Relaxed point defects in Ti2ON2 (Cmc21)

Each is one defect in a periodic cell, named by the atoms that it adds and removes. Nearby atoms may have rearranged, and its site needn't be the most stable one. Unless it was free, the lattice is the bulk crystal's, which may come from another functional.

Ti in place of one O atom (N24O11Ti25, charge +2), loosely relaxed in r2SCAN+rVV10:
60
Lattice="-10.0366 0 0 -5.0183 8.9743 0 0 0 -10.7949" pbc="T T T"
Ti -1.624 0.927 -10.791
Ti -6.772 3.882 -10.787
Ti -3.265 3.872 -10.787
O -10.041 7.041 -10.641
Ti -10.036 5.034 -10.517
O -5.017 4.181 -10.389
N -12.114 5.256 -10.063
N -7.966 5.261 -10.065
N -7.423 2.333 -9.918
N -2.626 2.32 -9.917
N -13.013 8.281 -9.906
N -7.048 8.275 -9.908
O -10.038 4.707 -8.4
Ti -6.815 2.013 -8.106
Ti -3.233 2.007 -8.104
Ti -11.879 4.965 -8.134
Ti -8.196 4.969 -8.135
O -5.025 1.711 -7.999
Ti -13.312 7.989 -8.037
Ti -6.757 7.989 -8.039
O -5.017 7.653 -7.66
N -12.222 6.58 -7.251
N -7.851 6.583 -7.252
N -7.805 0.646 -7.221
N -2.234 0.645 -7.222
N -7.257 3.617 -7.173
N -2.781 3.612 -7.173
Ti -8.263 0.914 -5.391
Ti -1.772 0.916 -5.393
Ti -11.79 6.852 -5.389
Ti -8.28 6.856 -5.39
Ti -6.791 3.892 -5.326
Ti -3.243 3.89 -5.326
O -10.035 7.242 -5.174
O -10.035 1.255 -5.14
O -5.017 4.257 -5.087
N -12.856 8.222 -4.578
N -7.216 8.227 -4.576
N -7.181 2.234 -4.496
N -2.854 2.232 -4.494
N -12.11 5.193 -4.466
N -7.957 5.198 -4.466
Ti -13.327 8.021 -2.752
Ti -6.747 8.021 -2.75
Ti -6.773 1.983 -2.661
Ti -3.265 1.979 -2.659
Ti -11.792 5.005 -2.602
Ti -8.283 5.006 -2.604
O -5.019 7.576 -2.516
O -5.019 1.612 -2.349
N -12.294 6.669 -1.883
N -7.785 6.671 -1.883
N -7.902 0.666 -1.816
N -2.139 0.662 -1.806
N -7.169 3.68 -1.842
N -2.87 3.675 -1.841
O -10.038 4.738 -1.724
Ti -11.921 7.013 -0.064
Ti -8.16 7.022 -0.067
Ti -8.405 0.925 0

Ti in place of one O atom (N24O11Ti25, charge +4, atomic moments summing to 1.4 μB), loosely relaxed in r2SCAN+rVV10:
60
Lattice="-10.0366 0 0 -5.0183 8.9743 0 0 0 -10.7949" pbc="T T T"
O -10.04 6.933 -10.656
Ti -10.036 4.958 -10.55
O -5.02 4.207 -10.426
N -12.105 5.232 -10.063
N -7.976 5.234 -10.067
N -7.385 2.306 -9.932
N -2.661 2.3 -9.932
N -12.985 8.274 -9.91
N -7.079 8.27 -9.915
O -10.037 4.633 -8.458
Ti -6.801 2.017 -8.089
Ti -3.242 2.014 -8.088
Ti -11.86 4.986 -8.111
Ti -8.214 4.988 -8.112
O -5.022 1.706 -7.951
Ti -13.3 7.996 -8.017
Ti -6.769 7.997 -8.02
O -5.017 7.667 -7.717
N -7.821 0.66 -7.226
N -2.216 0.66 -7.228
N -7.247 3.647 -7.199
N -2.792 3.644 -7.201
N -12.195 6.6 -7.244
N -7.878 6.603 -7.249
Ti -8.275 0.931 -5.387
Ti -1.76 0.932 -5.389
Ti -11.782 6.882 -5.369
Ti -8.288 6.884 -5.372
Ti -6.783 3.916 -5.339
Ti -3.252 3.915 -5.34
O -10.035 1.273 -5.104
O -5.017 4.27 -5.08
O -10.035 7.261 -5.119
N -12.856 8.245 -4.557
N -7.214 8.246 -4.559
N -7.191 2.258 -4.515
N -2.845 2.257 -4.514
N -12.125 5.218 -4.465
N -7.943 5.221 -4.465
Ti -6.761 1.985 -2.694
Ti -3.277 1.982 -2.694
Ti -13.316 8.012 -2.741
Ti -6.757 8.011 -2.742
Ti -11.798 4.989 -2.62
Ti -8.277 4.99 -2.622
O -5.02 1.625 -2.382
O -5.019 7.671 -2.444
N -12.312 6.638 -1.853
N -7.765 6.639 -1.854
N -7.837 0.645 -1.782
N -2.202 0.642 -1.781
N -7.171 3.664 -1.849
N -2.866 3.66 -1.847
O -10.038 4.701 -1.716
Ti -11.936 6.994 -0.057
Ti -8.144 7.001 -0.06
Ti -8.324 0.911 -0.005
Ti -1.712 0.911 -0.006
Ti -6.76 3.874 -0.017
Ti -3.281 3.87 -0.016

Ti in place of one O atom (N24O11Ti25, charge +6), loosely relaxed in r2SCAN+rVV10:
60
Lattice="-10.0366 0 0 -5.0183 8.9743 0 0 0 -10.7949" pbc="T T T"
O -10.034 6.879 -10.768
O -5.023 4.271 -10.659
Ti -10.042 5.006 -10.532
N -8.053 5.238 -10.093
N -12.022 5.252 -10.095
N -7.282 2.283 -9.941
N -2.762 2.297 -9.937
N -12.965 8.272 -9.906
N -7.118 8.272 -9.903
O -10.04 4.596 -8.514
Ti -6.787 2.01 -8.065
Ti -3.254 2.017 -8.06
Ti -11.847 5.017 -8.099
Ti -8.231 5.013 -8.095
Ti -13.3 7.987 -7.995
Ti -6.776 7.99 -7.992
O -5.021 1.71 -7.88
O -5.02 7.666 -7.708
N -7.827 0.649 -7.225
N -2.209 0.655 -7.224
N -7.256 3.666 -7.239
N -2.791 3.674 -7.238
N -12.177 6.612 -7.209
N -7.896 6.611 -7.207
Ti -8.3 0.926 -5.394
Ti -1.732 0.928 -5.393
Ti -6.782 3.924 -5.376
Ti -3.255 3.929 -5.375
Ti -11.778 6.902 -5.328
Ti -8.289 6.898 -5.325
O -10.034 1.332 -5.094
O -5.019 4.277 -5.125
O -10.033 7.269 -5.025
N -7.198 2.256 -4.565
N -2.83 2.262 -4.564
N -12.131 5.218 -4.462
N -7.942 5.212 -4.461
N -12.903 8.249 -4.503
N -7.163 8.248 -4.503
Ti -6.758 1.933 -2.764
Ti -3.277 1.942 -2.764
Ti -13.348 8.006 -2.695
Ti -6.721 8.013 -2.693
Ti -11.793 4.94 -2.636
Ti -8.278 4.938 -2.634
O -5.019 2.008 -2.454
O -5.014 8.391 -2.091
N -7.392 3.476 -1.811
N -2.651 3.485 -1.809
N -12.562 6.478 -1.819
N -7.511 6.483 -1.821
N -7.362 0.374 -1.697
N -2.66 0.392 -1.704
O -10.037 4.76 -1.683
Ti -8.083 0.869 -0.081
Ti -1.971 0.874 -0.071
Ti -6.78 3.871 -0.069
Ti -3.264 3.887 -0.069
Ti -11.973 7.04 -0.144
Ti -8.093 7.02 -0.135

Ti in place of one O atom (N24O11Ti25, charge -2), loosely relaxed in r2SCAN+rVV10:
60
Lattice="-10.0366 0 0 -5.0183 8.9743 0 0 0 -10.7949" pbc="T T T"
Ti -8.453 0.944 -10.784
Ti -6.829 3.873 -10.757
Ti -3.191 3.86 -10.751
O -5.013 3.787 -10.454
O -10.025 7.166 -10.507
N -12.39 5.36 -9.966
N -7.658 5.368 -9.956
N -7.239 8.344 -9.956
N -12.799 8.35 -9.939
N -7.843 2.511 -9.778
N -2.159 2.496 -9.78
Ti -10.029 2.363 -9.233
O -5.025 1.72 -8.251
O -10.045 4.319 -8.247
Ti -11.847 4.993 -8.17
Ti -8.236 4.993 -8.172
Ti -6.836 2.082 -8.125
Ti -3.212 2.109 -8.135
Ti -13.303 8.076 -8.108
Ti -6.78 8.068 -8.111
O -5.024 7.648 -7.79
N -12.172 6.682 -7.308
N -7.915 6.686 -7.312
N -7.824 0.736 -7.193
N -2.174 0.762 -7.24
N -7.175 3.721 -7.218
N -2.895 3.734 -7.218
Ti -8.266 0.949 -5.354
Ti -1.781 0.953 -5.381
Ti -6.785 3.941 -5.359
Ti -3.266 3.947 -5.358
Ti -11.81 6.921 -5.437
Ti -8.281 6.914 -5.44
O -10.043 1.352 -5.188
O -10.045 7.313 -5.188
O -5.027 4.335 -5.081
N -12.183 5.28 -4.554
N -7.893 5.282 -4.55
N -12.903 8.245 -4.568
N -7.187 8.249 -4.594
N -7.174 2.292 -4.522
N -2.875 2.288 -4.541
Ti -6.795 2.052 -2.663
Ti -3.246 2.056 -2.677
Ti -11.807 5.062 -2.685
Ti -8.271 5.058 -2.684
Ti -13.302 8.054 -2.702
Ti -6.781 8.054 -2.724
O -5.02 1.669 -2.385
O -10.04 4.702 -2.401
O -5.026 7.647 -2.419
N -7.94 0.749 -1.855
N -2.107 0.749 -1.875
N -12.203 6.738 -1.867
N -7.865 6.739 -1.876
N -7.21 3.716 -1.841
N -2.823 3.714 -1.837
Ti -1.579 0.943 -0.018
Ti -11.817 6.969 -0.006
Ti -8.234 6.966 -0.012

Ti in place of one O atom (N24O11Ti25, charge +3, atomic moments summing to 0.5 μB), loosely relaxed in r2SCAN+rVV10:
60
Lattice="-10.0366 0 0 -5.0183 8.9743 0 0 0 -10.7949" pbc="T T T"
Ti -8.322 0.916 -10.793
Ti -1.709 0.915 -10.793
O -10.042 7.044 -10.667
Ti -10.036 5.054 -10.532
O -5.017 4.216 -10.41
N -12.112 5.246 -10.057
N -7.97 5.25 -10.063
N -7.388 2.32 -9.928
N -2.659 2.308 -9.926
N -12.968 8.298 -9.904
N -7.086 8.289 -9.909
O -10.037 4.685 -8.416
Ti -6.805 2.007 -8.091
Ti -3.24 2.002 -8.09
Ti -11.873 4.968 -8.128
Ti -8.202 4.97 -8.13
O -5.023 1.699 -7.953
Ti -13.294 7.986 -8.028
Ti -6.771 7.985 -8.032
O -5.015 7.664 -7.731
N -7.813 0.646 -7.219
N -2.223 0.646 -7.223
N -7.257 3.617 -7.184
N -2.782 3.614 -7.184
N -12.213 6.581 -7.241
N -7.859 6.584 -7.247
Ti -8.269 0.916 -5.387
Ti -1.765 0.918 -5.391
Ti -11.785 6.857 -5.377
Ti -8.285 6.86 -5.382
Ti -6.79 3.898 -5.336
Ti -3.246 3.896 -5.336
O -10.035 1.257 -5.115
O -5.017 4.258 -5.089
O -10.035 7.247 -5.143
N -12.861 8.226 -4.567
N -7.21 8.229 -4.569
N -7.187 2.24 -4.503
N -2.85 2.238 -4.503
N -12.112 5.194 -4.469
N -7.956 5.199 -4.47
Ti -6.763 1.991 -2.678
Ti -3.276 1.987 -2.679
Ti -13.318 8.014 -2.745
Ti -6.757 8.014 -2.747
Ti -11.791 4.99 -2.614
Ti -8.287 4.993 -2.616
O -5.02 1.625 -2.364
O -5.02 7.658 -2.447
N -12.308 6.645 -1.885
N -7.776 6.65 -1.887
N -2.193 0.647 -1.782
N -7.847 0.651 -1.786
N -7.17 3.674 -1.844
N -2.87 3.667 -1.844
O -10.038 4.718 -1.712
Ti -11.919 6.997 -0.076
Ti -8.164 7.007 -0.079
Ti -6.763 3.895 -0.004
Ti -3.274 3.886 -0.004

Ti in place of one O atom (N24O11Ti25, charge +1, atomic moments summing to 0.9 μB), loosely relaxed in r2SCAN+rVV10:
60
Lattice="-10.0366 0 0 -5.0183 8.9743 0 0 0 -10.7949" pbc="T T T"
Ti -8.403 0.928 -10.791
Ti -1.626 0.929 -10.787
O -10.039 7.024 -10.64
Ti -10.036 5.018 -10.468
O -5.014 4.176 -10.417
N -12.169 5.263 -10.043
N -7.907 5.266 -10.049
N -7.442 2.34 -9.91
N -2.605 2.328 -9.905
N -13.008 8.288 -9.903
N -7.051 8.282 -9.904
O -10.039 4.698 -8.373
Ti -6.823 2.024 -8.107
Ti -3.231 2.018 -8.104
Ti -11.883 4.967 -8.137
Ti -8.193 4.971 -8.14
O -5.027 1.717 -8.035
Ti -13.309 7.99 -8.036
Ti -6.76 7.992 -8.037
O -5.017 7.655 -7.658
N -12.217 6.593 -7.25
N -7.857 6.596 -7.253
N -7.803 0.649 -7.218
N -2.237 0.649 -7.221
N -7.247 3.621 -7.164
N -2.793 3.615 -7.162
Ti -8.261 0.909 -5.389
Ti -1.775 0.912 -5.393
Ti -11.79 6.846 -5.387
Ti -8.28 6.85 -5.39
Ti -6.796 3.894 -5.319
Ti -3.241 3.891 -5.319
O -10.035 7.247 -5.17
O -10.037 1.257 -5.145
O -5.018 4.26 -5.082
N -12.859 8.219 -4.576
N -7.213 8.224 -4.576
N -7.178 2.226 -4.501
N -2.861 2.223 -4.5
N -12.106 5.193 -4.468
N -7.962 5.199 -4.467
Ti -6.773 1.98 -2.662
Ti -3.267 1.975 -2.662
Ti -13.325 8.019 -2.746
Ti -6.747 8.021 -2.747
Ti -11.782 5.002 -2.591
Ti -8.291 5.006 -2.592
O -5.019 7.565 -2.524
O -5.021 1.59 -2.352
N -7.158 3.674 -1.865
N -2.878 3.667 -1.866
N -12.297 6.675 -1.876
N -7.781 6.682 -1.878
N -7.915 0.672 -1.819
N -2.126 0.669 -1.808
O -10.037 4.741 -1.797
Ti -11.923 7.001 -0.055
Ti -8.154 7.01 -0.06
Ti -6.774 3.882 -0.006
Ti -3.255 3.873 -0.007

Ti in place of one O atom (N24O11Ti25, charge +5, atomic moments summing to 0.6 μB), loosely relaxed in r2SCAN+rVV10:
60
Lattice="-10.0366 0 0 -5.0183 8.9743 0 0 0 -10.7949" pbc="T T T"
O -10.037 6.853 -10.671
Ti -10.036 4.958 -10.52
O -5.02 4.214 -10.437
N -12.033 5.228 -10.091
N -8.045 5.227 -10.093
N -7.39 2.312 -9.938
N -2.655 2.31 -9.94
N -13.014 8.267 -9.909
N -7.056 8.266 -9.912
O -10.037 4.575 -8.498
Ti -6.798 2.025 -8.093
Ti -3.244 2.023 -8.093
Ti -11.852 4.991 -8.097
Ti -8.222 4.992 -8.096
O -5.022 1.708 -7.986
Ti -13.306 8 -8.002
Ti -6.766 8.003 -8.005
O -5.019 7.675 -7.676
N -7.898 6.609 -7.253
N -7.816 0.666 -7.233
N -2.222 0.669 -7.235
N -7.237 3.668 -7.209
N -2.803 3.666 -7.212
N -12.177 6.607 -7.248
Ti -8.28 0.936 -5.393
Ti -1.755 0.937 -5.394
Ti -11.778 6.892 -5.361
Ti -8.294 6.893 -5.364
Ti -6.78 3.925 -5.337
Ti -3.255 3.925 -5.339
O -10.036 1.276 -5.108
O -5.017 4.266 -5.067
O -10.036 7.265 -5.093
N -12.851 8.255 -4.555
N -7.22 8.255 -4.558
N -7.205 2.269 -4.523
N -2.831 2.269 -4.523
N -12.13 5.229 -4.45
N -7.939 5.232 -4.45
Ti -6.762 1.969 -2.712
Ti -3.278 1.969 -2.712
Ti -13.318 8.01 -2.745
Ti -6.755 8.009 -2.747
Ti -11.804 4.977 -2.613
Ti -8.27 4.977 -2.614
O -5.02 1.614 -2.443
O -5.019 7.71 -2.42
N -7.798 0.616 -1.763
N -2.242 0.614 -1.765
N -7.168 3.647 -1.849
N -2.868 3.645 -1.848
N -12.335 6.622 -1.834
N -7.736 6.621 -1.834
O -10.037 4.688 -1.647
Ti -11.962 7.03 -0.067
Ti -8.111 7.03 -0.069
Ti -8.332 0.915 -0.01
Ti -1.708 0.916 -0.012
Ti -6.76 3.868 -0.027
Ti -3.28 3.87 -0.027

Ti in place of one O atom (N24O11Ti25, charge -1, atomic moments summing to 2.2 μB), loosely relaxed in r2SCAN+rVV10:
60
Lattice="-10.0366 0 0 -5.0183 8.9743 0 0 0 -10.7949" pbc="T T T"
Ti -8.24 6.984 -10.791
Ti -6.844 3.866 -10.748
Ti -3.198 3.874 -10.742
O -5.018 3.789 -10.463
O -10.037 7.184 -10.508
N -12.426 5.391 -9.938
N -7.671 5.373 -9.945
N -12.879 8.341 -9.924
N -7.205 8.344 -9.925
N -7.906 2.487 -9.811
N -2.122 2.519 -9.777
Ti -10.033 2.897 -9.538
O -5.025 1.772 -8.291
Ti -6.851 2.068 -8.176
Ti -3.2 2.073 -8.167
O -10.042 4.484 -8.197
Ti -11.886 5.001 -8.142
Ti -8.2 5.022 -8.136
Ti -13.28 8.044 -8.084
Ti -6.79 8.059 -8.08
O -5.018 7.735 -7.751
N -12.209 6.65 -7.26
N -7.865 6.668 -7.261
N -7.723 0.675 -7.201
N -2.305 0.688 -7.196
N -7.185 3.684 -7.219
N -2.874 3.682 -7.205
Ti -8.248 0.937 -5.392
Ti -1.784 0.946 -5.385
Ti -6.788 3.926 -5.36
Ti -11.804 6.912 -5.406
Ti -8.268 6.92 -5.403
O -10.034 1.306 -5.262
Ti -3.261 3.929 -5.347
O -10.036 7.278 -5.166
O -5.024 4.287 -5.086
N -12.877 8.251 -4.563
N -7.194 8.26 -4.557
N -7.202 2.285 -4.517
N -2.835 2.29 -4.506
N -12.208 5.277 -4.525
N -7.864 5.279 -4.534
Ti -6.791 2.041 -2.668
Ti -3.242 2.038 -2.658
Ti -11.799 5.045 -2.671
Ti -8.261 5.053 -2.674
Ti -13.306 8.019 -2.722
Ti -6.759 8.03 -2.714
O -5.016 7.555 -2.494
O -5.017 1.664 -2.402
O -10.03 4.698 -2.41
N -7.933 0.713 -1.89
N -2.097 0.72 -1.874
N -7.205 3.7 -1.827
N -2.817 3.695 -1.811
N -12.207 6.716 -1.849
N -7.86 6.725 -1.848
Ti -8.519 0.902 -0.063
Ti -1.518 0.915 -0.041
Ti -11.833 6.986 0.001

Ti in place of one N atom (N23O12Ti25, charge +1, atomic moments summing to 1.7 μB), loosely relaxed in r2SCAN+rVV10:
60
Lattice="-10.0366 0 0 -5.0183 8.9743 0 0 0 -10.7949" pbc="T T T"
Ti -6.75 3.95 -10.791
Ti -1.79 0.946 -10.725
Ti -8.283 0.965 -10.634
O -4.997 4.354 -10.561
O -10.013 7.207 -10.573
O -10.088 1.298 -9.965
N -2.903 2.278 -9.98
N -7.163 2.315 -9.93
N -12.235 5.295 -9.933
N -7.808 5.267 -9.877
N -12.673 8.343 -9.856
N -7.268 8.25 -9.948
Ti -6.818 1.898 -8.102
Ti -3.333 2.06 -8.129
Ti -8.281 4.912 -8.063
Ti -11.815 5.054 -8.09
Ti -6.839 7.936 -8.141
Ti -13.103 8.175 -8.024
Ti -10.092 1.141 -7.911
O -10.054 4.56 -7.892
O -4.972 8.124 -7.928
O -5.041 1.586 -7.803
N -2.126 0.731 -7.372
N -2.826 3.669 -7.26
N -7.775 6.553 -7.198
N -12.18 6.692 -7.211
N -7.396 3.431 -7.147
O -9.977 1.338 -5.852
Ti -8.147 0.981 -5.476
Ti -1.763 0.961 -5.465
Ti -6.786 3.887 -5.371
Ti -3.221 3.945 -5.4
Ti -8.221 6.905 -5.368
Ti -11.773 6.985 -5.382
O -5.005 4.222 -5.207
O -9.981 7.274 -5.15
N -7.117 8.306 -4.578
N -12.888 8.36 -4.553
N -7.211 2.29 -4.459
N -2.728 2.309 -4.53
N -12.247 5.328 -4.549
N -7.804 5.272 -4.523
Ti -3.214 2.051 -2.684
Ti -8.254 5.027 -2.692
Ti -11.799 5.072 -2.714
Ti -6.752 8.049 -2.695
Ti -13.281 8.081 -2.682
Ti -6.779 2.015 -2.617
O -10.031 4.716 -2.454
O -4.986 1.691 -2.429
O -5.004 7.695 -2.423
N -2.822 3.711 -1.864
N -12.232 6.71 -1.851
N -7.802 6.679 -1.857
N -2.094 0.734 -1.799
N -7.194 3.69 -1.825
N -7.904 0.715 -1.726
Ti -3.252 3.969 -0.027
Ti -11.783 6.932 -0.008
Ti -8.264 6.862 -0.02

Ti in place of one N atom (N23O12Ti25, charge +3, atomic moments summing to 1.6 μB), loosely relaxed in r2SCAN+rVV10:
60
Lattice="-10.0366 0 0 -5.0183 8.9743 0 0 0 -10.7949" pbc="T T T"
Ti -8.289 1.016 -10.719
Ti -1.801 0.962 -10.724
O -5 4.293 -10.557
O -10.046 7.173 -10.605
O -10.066 1.245 -9.914
N -2.823 2.344 -9.929
N -7.251 2.366 -9.926
N -7.758 5.328 -9.869
N -12.353 5.448 -9.883
N -7.335 8.298 -9.932
N -12.596 8.532 -9.74
Ti -6.786 1.864 -8.16
Ti -3.309 2.076 -8.113
Ti -8.262 4.871 -8.087
Ti -11.789 5.032 -8.11
Ti -6.901 7.899 -8.146
Ti -13.172 7.965 -8.06
O -10.036 4.511 -8.02
Ti -10.148 1.111 -7.921
O -5.017 8.094 -7.939
O -5.039 1.608 -7.818
N -2.109 0.713 -7.359
N -7.409 3.337 -7.154
N -2.786 3.66 -7.24
N -7.798 6.514 -7.194
N -12.146 6.656 -7.179
O -9.969 1.312 -5.88
Ti -8.126 1.017 -5.524
Ti -1.755 0.957 -5.435
Ti -6.782 3.871 -5.387
Ti -3.215 3.938 -5.383
Ti -8.211 6.887 -5.353
Ti -11.746 6.947 -5.339
O -5.002 4.173 -5.219
O -9.969 7.243 -5.109
N -7.117 8.304 -4.573
N -12.86 8.373 -4.632
N -7.243 2.293 -4.454
N -2.705 2.31 -4.512
N -12.271 5.334 -4.507
N -7.778 5.259 -4.526
Ti -3.205 2.062 -2.668
Ti -8.253 5.025 -2.701
Ti -11.798 5.084 -2.681
Ti -6.745 8.048 -2.693
Ti -13.279 8.073 -2.739
Ti -6.761 2.024 -2.627
O -10.028 4.752 -2.453
O -4.978 1.715 -2.427
O -4.988 7.714 -2.449
N -7.773 6.667 -1.854
N -2.101 0.73 -1.78
N -7.222 3.669 -1.816
N -2.795 3.712 -1.824
N -12.263 6.734 -1.833
N -7.877 0.687 -1.744
Ti -6.76 3.989 -0.013
Ti -3.244 4.015 -0.007
Ti -8.277 6.887 -0.039
Ti -11.815 7.034 -0.005

Ti in place of one N atom (N23O12Ti25, charge -1), loosely relaxed in r2SCAN+rVV10:
60
Lattice="-10.0366 0 0 -5.0183 8.9743 0 0 0 -10.7949" pbc="T T T"
Ti -6.747 3.945 -10.794
Ti -1.776 0.94 -10.686
Ti -8.274 0.961 -10.615
O -4.998 4.4 -10.563
O -10.017 7.233 -10.571
O -10.064 1.311 -9.952
N -7.088 2.296 -9.956
N -2.928 2.266 -9.994
N -7.264 8.221 -9.975
N -7.836 5.236 -9.885
N -12.209 5.264 -9.939
N -12.72 8.295 -9.913
Ti -6.805 7.936 -8.155
Ti -6.793 1.907 -8.11
Ti -3.313 2.057 -8.113
Ti -11.828 5.069 -8.077
Ti -8.284 4.916 -8.048
Ti -13.086 8.239 -8.028
Ti -10.107 1.014 -7.904
O -10.066 4.602 -7.858
O -4.938 8.013 -7.927
O -5.021 1.576 -7.788
N -2.141 0.735 -7.364
N -2.83 3.687 -7.245
N -7.763 6.534 -7.191
N -12.176 6.715 -7.22
N -7.404 3.435 -7.147
O -9.993 1.307 -5.826
Ti -8.154 0.97 -5.523
Ti -1.783 0.966 -5.477
Ti -6.801 3.887 -5.373
Ti -3.227 3.946 -5.389
Ti -8.216 6.911 -5.38
Ti -11.777 6.999 -5.396
O -5.016 4.231 -5.202
O -9.982 7.282 -5.159
N -7.135 8.309 -4.559
N -12.893 8.361 -4.553
N -7.217 2.287 -4.471
N -2.729 2.329 -4.503
N -12.248 5.337 -4.548
N -7.821 5.27 -4.518
Ti -3.204 2.061 -2.668
Ti -8.257 5.04 -2.689
Ti -11.808 5.081 -2.715
Ti -13.277 8.097 -2.687
Ti -6.758 8.075 -2.686
Ti -6.785 2.023 -2.63
O -4.987 1.689 -2.439
O -10.038 4.713 -2.441
O -5.003 7.696 -2.448
N -2.832 3.733 -1.855
N -12.224 6.722 -1.859
N -7.812 6.694 -1.863
N -2.072 0.761 -1.786
N -7.186 3.708 -1.836
N -7.908 0.735 -1.74
Ti -3.258 3.96 -0.013
Ti -11.787 6.916 -0.008
Ti -8.27 6.851 -0.015

Ti in place of one N atom (N23O12Ti25, charge +2, atomic moments summing to 2.4 μB), loosely relaxed in r2SCAN+rVV10:
60
Lattice="-10.0366 0 0 -5.0183 8.9743 0 0 0 -10.7949" pbc="T T T"
Ti -8.294 0.985 -10.684
Ti -1.785 0.957 -10.718
O -5 4.33 -10.563
O -10.028 7.183 -10.592
O -10.073 1.263 -9.958
N -2.867 2.309 -9.955
N -7.206 2.344 -9.937
N -7.779 5.303 -9.872
N -12.288 5.355 -9.909
N -7.306 8.281 -9.931
N -12.65 8.408 -9.837
Ti -6.788 1.922 -8.144
Ti -3.312 2.058 -8.12
Ti -8.277 4.905 -8.077
Ti -11.805 5.044 -8.097
Ti -6.867 7.924 -8.14
Ti -13.128 8.079 -8.052
O -4.985 8.097 -7.952
Ti -10.066 1.108 -7.874
O -10.049 4.543 -7.94
O -5.037 1.59 -7.811
N -2.129 0.71 -7.352
N -7.398 3.409 -7.156
N -2.805 3.661 -7.248
N -7.79 6.544 -7.195
N -12.154 6.689 -7.197
O -9.978 1.329 -5.827
Ti -8.141 0.999 -5.482
Ti -1.765 0.959 -5.446
Ti -6.785 3.888 -5.379
Ti -3.226 3.933 -5.393
Ti -8.22 6.902 -5.359
Ti -11.763 6.956 -5.353
O -5.008 4.211 -5.215
O -9.981 7.257 -5.124
N -7.124 8.306 -4.57
N -12.869 8.358 -4.588
N -7.221 2.297 -4.458
N -2.732 2.305 -4.517
N -12.255 5.317 -4.537
N -7.794 5.272 -4.526
Ti -3.213 2.051 -2.671
Ti -8.255 5.031 -2.698
Ti -11.801 5.069 -2.703
Ti -6.749 8.049 -2.691
Ti -13.281 8.076 -2.708
Ti -6.771 2.025 -2.622
O -10.031 4.734 -2.464
O -4.987 1.702 -2.424
O -4.996 7.7 -2.443
N -12.252 6.714 -1.851
N -7.785 6.673 -1.851
N -2.098 0.729 -1.786
N -7.208 3.687 -1.825
N -2.808 3.707 -1.845
N -7.9 0.708 -1.744
Ti -6.756 3.976 -0.009
Ti -3.25 3.984 -0.017
Ti -8.268 6.881 -0.026
Ti -11.797 6.963 -0.015

Ti in place of one N atom (N23O12Ti25, charge +4, atomic moments summing to 0.9 μB), loosely relaxed in r2SCAN+rVV10:
60
Lattice="-10.0366 0 0 -5.0183 8.9743 0 0 0 -10.7949" pbc="T T T"
Ti -8.293 1.034 -10.723
Ti -1.807 0.986 -10.722
O -4.997 4.298 -10.565
O -10.049 7.163 -10.592
O -10.068 1.252 -9.881
N -7.264 2.393 -9.919
N -2.814 2.38 -9.922
N -7.729 5.368 -9.861
N -7.368 8.335 -9.928
N -12.411 5.521 -9.838
N -12.602 8.559 -9.741
Ti -6.766 1.877 -8.18
Ti -6.928 7.871 -8.161
Ti -3.297 2.082 -8.117
O -10.037 4.477 -8.088
Ti -8.267 4.866 -8.103
Ti -11.777 5.031 -8.108
Ti -13.214 7.859 -8.127
O -5.041 8.053 -7.989
Ti -10.16 1.083 -7.923
O -5.033 1.603 -7.818
N -2.069 0.711 -7.37
N -7.4 3.336 -7.168
N -2.785 3.662 -7.24
N -7.832 6.511 -7.194
N -12.131 6.668 -7.178
O -9.945 1.328 -5.951
Ti -8.15 1.006 -5.446
Ti -1.751 0.951 -5.42
Ti -6.782 3.871 -5.395
Ti -3.219 3.929 -5.383
Ti -11.743 6.928 -5.328
Ti -8.215 6.881 -5.348
O -5.004 4.162 -5.219
O -9.973 7.232 -5.092
N -7.108 8.308 -4.578
N -12.858 8.361 -4.615
N -2.7 2.293 -4.515
N -12.266 5.316 -4.51
N -7.77 5.255 -4.53
N -7.243 2.287 -4.447
Ti -3.202 2.064 -2.657
Ti -8.247 5.024 -2.701
Ti -11.783 5.071 -2.68
Ti -6.742 8.048 -2.685
Ti -13.279 8.056 -2.716
Ti -6.75 2.021 -2.613
O -10.017 4.742 -2.454
O -4.972 1.718 -2.417
O -4.989 7.718 -2.426
N -7.769 6.668 -1.856
N -2.099 0.731 -1.774
N -7.225 3.664 -1.812
N -2.782 3.71 -1.814
N -12.261 6.717 -1.829
N -7.865 0.677 -1.734
Ti -6.757 4.014 -0.017
Ti -3.241 4.051 -0.003
Ti -8.28 6.907 -0.046
Ti -11.812 7.061 -0.01

Ti in place of one N atom (N23O12Ti25, charge -2, atomic moments summing to 0.8 μB), loosely relaxed in r2SCAN+rVV10:
60
Lattice="-10.0366 0 0 -5.0183 8.9743 0 0 0 -10.7949" pbc="T T T"
Ti -6.753 3.927 -10.772
Ti -1.78 0.949 -10.68
Ti -8.259 0.96 -10.585
O -5.006 4.41 -10.559
O -10.012 7.248 -10.576
O -10.065 1.321 -9.96
N -2.963 2.256 -10.001
N -7.263 8.219 -9.993
N -7.081 2.286 -9.92
N -12.188 5.237 -9.948
N -7.851 5.243 -9.908
N -12.731 8.262 -9.916
Ti -6.829 7.965 -8.164
Ti -3.341 2.057 -8.109
Ti -11.817 5.038 -8.079
Ti -8.281 4.959 -8.06
Ti -6.827 1.911 -8.029
Ti -13.116 8.173 -8.038
Ti -10.111 0.999 -7.916
O -10.058 4.563 -7.852
O -4.964 7.982 -7.916
O -5.042 1.568 -7.746
N -2.154 0.757 -7.355
N -7.296 3.57 -7.2
N -2.859 3.685 -7.248
N -7.808 6.59 -7.2
N -12.175 6.68 -7.241
O -9.976 1.306 -5.844
Ti -8.135 0.934 -5.568
Ti -1.765 0.971 -5.48
Ti -6.799 3.873 -5.372
Ti -3.225 3.947 -5.384
Ti -8.218 6.919 -5.376
Ti -11.78 7.011 -5.406
O -5.01 4.223 -5.168
O -9.981 7.297 -5.152
N -12.238 5.335 -4.554
N -7.122 8.313 -4.563
N -7.24 2.281 -4.471
N -2.707 2.334 -4.502
N -7.822 5.269 -4.527
N -12.866 8.341 -4.511
Ti -3.204 2.062 -2.674
Ti -8.249 5.04 -2.695
Ti -11.805 5.077 -2.72
Ti -13.262 8.105 -2.666
Ti -6.75 8.088 -2.688
Ti -6.795 2.029 -2.638
O -4.987 1.686 -2.467
O -10.032 4.702 -2.448
O -5 7.7 -2.444
N -2.84 3.734 -1.857
N -12.21 6.712 -1.855
N -7.82 6.707 -1.887
N -2.069 0.77 -1.787
N -7.182 3.715 -1.828
N -7.898 0.747 -1.72
Ti -3.268 3.954 -0.013
Ti -11.782 6.899 -0.002
Ti -8.269 6.856 -0.035
